Relaxed surfaces of TiV15O24 (P1)

Miller indices refer to the conventional cell with roughly a = 5.6 Å, b = 9.1 Å, c = 9.2 Å, alpha = 68.4°, beta = 84.9°, gamma = 84.8°. A slab's termination, or an adsorbate's site, needn't be the most stable one. Unless it was free, the lattice is the bulk crystal's, which may come from another functional.

A (01-1) slab with H added as an adsorbate (1 H, 48 O, 2 Ti and 30 V atoms, net moment 11 μB), relaxed in r2SCAN+U with the first 26 atoms held:
81
Lattice="5.4617 0 0 -1.7763 14.8094 0 0 0 24.1938" pbc="T T F"
O 3.028 6.677 6.14
O 2.295 13.963 6.22
O 0.092 1.671 6.396
O 1.488 4.086 6.381
O -0.755 9.191 6.408
O 0.558 11.442 6.389
V 1.636 5.847 7.034
V 4.44 7.346 7.031
V 1.88 2.242 7.132
V -0.274 3.605 7.142
V -1.201 11.016 7.13
V 0.815 13.194 7.056
Ti 3.612 14.801 7.135
V 0.989 9.549 7.171
O 1.926 0.244 7.719
O -0.351 5.525 7.734
O -1.206 12.885 7.747
O 1.034 7.745 7.789
O 3.524 2.916 8.049
O 2.623 10.332 8.018
O 0.794 2.903 8.688
O -0.11 10.32 8.673
O 4.666 0.326 8.8
O 2.366 5.517 8.853
O 3.764 7.719 8.856
O 1.48 12.925 8.877
V 4.65 2.217 9.593
V 2.364 3.671 9.608
V 4.269 5.889 9.55
V 1.853 7.324 9.573
V 3.756 9.531 9.601
V 1.45 11.053 9.628
V 3.374 13.26 9.575
V 0.962 14.762 9.553
O 4.219 4.092 10.344
O 3.323 11.428 10.329
O 2.792 1.748 10.353
O 1.891 9.15 10.353
O -0.608 14.026 10.514
O 0.329 6.618 10.562
O 2.145 14.017 11.129
O 3.085 6.636 11.174
O 0.042 1.757 11.324
O 1.468 4.08 11.335
O -0.824 9.119 11.341
O 0.59 11.483 11.325
V 1.89 2.181 12.07
V -0.392 3.643 12.076
V 1.037 9.581 12.086
V -1.251 11.053 12.086
V 0.611 13.316 12.105
V 3.68 14.744 12.123
V 1.511 5.886 12.163
Ti 4.527 7.343 12.185
O 1.884 0.298 12.83
O -0.415 5.524 12.835
O -1.263 12.905 12.838
O 0.975 7.708 12.854
O 3.471 2.928 12.979
O 2.618 10.313 12.979
O 0.749 2.925 13.624
O -0.123 10.289 13.628
O 3.735 7.73 13.81
O 4.612 0.326 13.903
O 1.47 12.894 13.924
O 2.323 5.555 13.967
V 4.558 2.265 14.52
V 2.401 3.598 14.547
V 3.676 9.638 14.535
V 1.527 10.957 14.527
V 2.741 0.059 14.59
V 3.331 13.16 14.583
V 4.306 5.82 14.657
V 1.626 7.379 14.69
O 2.769 1.741 15.313
O 4.177 4.08 15.319
O 1.95 9.116 15.325
O 3.316 11.473 15.323
O 0.185 6.719 15.538
O -0.594 14.033 15.545
H -0.553 13.956 16.503

A (01-1) slab with H added as an adsorbate (1 H, 48 O, 2 Ti and 30 V atoms, net moment 11 μB), relaxed in r2SCAN+U with the first 26 atoms held:
81
Lattice="5.4617 0 0 -1.7763 14.8094 0 0 0 24.1938" pbc="T T F"
O -0.605 14.073 6.14
O 0.261 6.673 6.185
O 2.83 1.772 6.4
O 4.167 4.022 6.385
O 1.993 9.148 6.37
O 3.306 11.445 6.385
V 4.36 5.808 7.044
V 1.684 7.402 7.027
V 3.483 13.251 7.042
V 0.803 14.764 7.04
V 4.601 2.165 7.134
V 2.387 3.606 7.099
V 3.724 9.636 7.099
V 1.517 11.062 7.127
O 2.353 5.524 7.717
O 1.481 12.926 7.712
O 4.652 0.332 7.807
O 3.788 7.73 7.87
O -0.093 10.308 7.944
O 0.761 2.919 7.977
O 2.625 10.326 8.624
O 3.488 2.921 8.651
O 0.997 7.694 8.847
O -1.264 12.9 8.849
O 1.905 0.338 8.871
O -0.394 5.478 8.862
V 1.522 5.863 9.539
Ti 4.558 7.388 9.548
V 1.932 2.146 9.605
V -0.389 3.668 9.604
V 1.02 9.602 9.609
V -1.229 11.053 9.597
V 0.605 13.292 9.587
V 3.687 14.747 9.569
O 0.048 1.816 10.34
O 1.5 4.046 10.334
O -0.868 9.107 10.354
O 0.634 11.485 10.361
O 3.106 6.619 10.502
O 2.144 14.039 10.547
O 0.351 6.604 11.131
O -0.614 14.056 11.159
O 2.818 1.749 11.335
O 4.217 4.091 11.347
O 1.918 9.14 11.381
O 3.326 11.457 11.36
V 4.661 2.205 12.075
V 2.377 3.658 12.076
V 4.273 5.893 12.139
V 1.88 7.339 12.137
V 3.744 9.576 12.119
V 1.481 11.049 12.077
V 3.376 13.26 12.105
V 0.977 14.752 12.132
O 1.494 12.927 12.83
O 4.666 0.329 12.889
O 2.39 5.51 12.852
O 3.766 7.689 12.863
O 0.801 2.893 12.986
O -0.104 10.311 12.995
O 3.519 2.889 13.628
O 2.638 10.331 13.65
O 1.93 0.275 13.949
O -0.333 5.475 13.947
O 1.032 7.711 13.95
O -1.2 12.927 13.955
V 1.879 2.21 14.536
V -0.285 3.547 14.534
V 0.985 9.656 14.543
V 1.532 5.742 14.611
V -0.835 7.461 14.622
V -1.163 11.006 14.553
V 0.8 13.207 14.647
Ti 3.594 14.781 14.555
O 0.117 1.656 15.309
O 1.508 4.043 15.335
O -0.815 9.15 15.34
O 0.62 11.496 15.329
O 2.269 14.013 15.496
O 3.079 6.595 15.576
H 3.075 6.589 16.536

A (01-1) slab with H added as an adsorbate (1 H, 48 O, 2 Ti and 30 V atoms, net moment 11 μB), relaxed in r2SCAN+U with the first 26 atoms held:
81
Lattice="5.4617 0 0 -1.7763 14.8094 0 0 0 24.1938" pbc="T T F"
O 3.028 6.677 6.14
O 2.295 13.963 6.22
O 0.092 1.671 6.396
O 1.488 4.086 6.381
O -0.755 9.191 6.408
O 0.558 11.442 6.389
V 1.636 5.847 7.034
V 4.44 7.346 7.031
V 1.88 2.242 7.132
V -0.274 3.605 7.142
V -1.201 11.016 7.13
V 0.815 13.194 7.056
Ti 3.612 14.801 7.135
V 0.989 9.549 7.171
O 1.926 0.244 7.719
O -0.351 5.525 7.734
O -1.206 12.885 7.747
O 1.034 7.745 7.789
O 3.524 2.916 8.049
O 2.623 10.332 8.018
O 0.794 2.903 8.688
O -0.11 10.32 8.673
O 4.666 0.326 8.8
O 2.366 5.517 8.853
O 3.764 7.719 8.856
O 1.48 12.925 8.877
V 4.651 2.216 9.594
V 2.364 3.671 9.607
V 4.269 5.891 9.551
V 1.852 7.324 9.572
V 3.757 9.531 9.602
V 1.451 11.053 9.626
V 3.375 13.259 9.575
V 0.964 14.761 9.554
O 4.218 4.092 10.343
O 3.324 11.427 10.33
O 2.793 1.747 10.355
O 1.889 9.151 10.351
O -0.61 14.026 10.515
O 0.33 6.618 10.564
O 2.145 14.017 11.129
O 3.086 6.638 11.174
O 0.047 1.759 11.324
O 1.469 4.083 11.333
O -0.827 9.116 11.345
O 0.587 11.479 11.324
V 1.893 2.182 12.069
V -0.391 3.646 12.072
V 1.035 9.58 12.08
V -1.256 11.052 12.089
V 0.609 13.313 12.104
V 3.681 14.742 12.123
V 1.512 5.887 12.163
Ti 4.524 7.342 12.189
O 1.887 0.296 12.827
O -0.414 5.523 12.836
O -1.261 12.908 12.842
O 0.975 7.711 12.852
O 3.474 2.925 12.977
O 2.612 10.318 12.978
O 0.748 2.924 13.623
O -0.123 10.296 13.625
O 3.732 7.728 13.818
O 4.616 0.328 13.906
O 1.476 12.893 13.921
O 2.327 5.551 13.958
V 4.558 2.267 14.523
V 2.399 3.597 14.542
V 3.676 9.641 14.535
V 1.525 10.961 14.529
V 2.745 0.055 14.584
V 3.337 13.161 14.589
V 4.309 5.816 14.659
V 1.637 7.383 14.685
O 2.768 1.739 15.311
O 4.177 4.078 15.322
O 1.938 9.124 15.319
O 3.311 11.475 15.327
O 0.2 6.707 15.529
O -0.581 14.02 15.547
H -0.582 14.033 16.508

A (01-1) slab (48 O, 2 Ti and 30 V atoms, net moment 12 μB), relaxed in r2SCAN+U with the first 26 atoms held:
80
Lattice="5.4617 0 0 -1.7763 14.8094 0 0 0 24.1938" pbc="T T F"
O -0.605 14.073 6.14
O 0.261 6.673 6.185
O 2.83 1.772 6.4
O 4.167 4.022 6.385
O 1.993 9.148 6.37
O 3.306 11.445 6.385
V 4.36 5.808 7.044
V 1.684 7.402 7.027
V 3.483 13.251 7.042
V 0.803 14.764 7.04
V 4.601 2.165 7.134
V 2.387 3.606 7.099
V 3.724 9.636 7.099
V 1.517 11.062 7.127
O 2.353 5.524 7.717
O 1.481 12.926 7.712
O 4.652 0.332 7.807
O 3.788 7.73 7.87
O -0.093 10.308 7.944
O 0.761 2.919 7.977
O 2.625 10.326 8.624
O 3.488 2.921 8.651
O 0.997 7.694 8.847
O -1.264 12.9 8.849
O 1.905 0.338 8.871
O -0.394 5.478 8.862
V 1.526 5.863 9.538
Ti 4.557 7.391 9.547
V 1.929 2.148 9.603
V -0.392 3.671 9.604
V 1.018 9.604 9.606
V -1.229 11.055 9.599
V 0.605 13.292 9.587
V 3.686 14.745 9.569
O 0.045 1.818 10.338
O 1.495 4.049 10.338
O -0.868 9.106 10.355
O 0.634 11.486 10.359
O 3.113 6.617 10.508
O 2.144 14.039 10.549
O 0.362 6.597 11.13
O -0.616 14.056 11.158
O 2.813 1.743 11.332
O 4.202 4.096 11.35
O 1.922 9.147 11.375
O 3.334 11.463 11.363
V 4.652 2.201 12.066
V 2.371 3.635 12.078
V 4.304 5.902 12.142
V 1.88 7.358 12.138
V 3.749 9.583 12.125
V 1.486 11.051 12.078
V 3.377 13.262 12.11
V 0.974 14.746 12.136
O 3.77 7.681 12.849
O 1.491 12.92 12.829
O 4.661 0.334 12.888
O 2.372 5.51 12.869
O 0.782 2.907 12.972
O -0.093 10.294 12.991
O 3.522 2.903 13.626
O 2.625 10.314 13.651
O 1.92 0.279 13.943
O 1.014 7.688 13.945
O -0.298 5.49 13.956
O -1.205 12.928 13.96
V 1.873 2.217 14.506
V -0.286 3.576 14.527
V -1.165 10.982 14.543
V 1.695 5.788 14.609
V 4.566 7.416 14.637
V 0.976 9.623 14.552
V 0.784 13.19 14.646
Ti 3.587 14.79 14.558
O 0.119 1.68 15.295
O 1.502 4.115 15.274
O -0.83 9.125 15.318
O 0.618 11.476 15.318
O 2.983 6.562 15.414
O 2.254 14.02 15.479
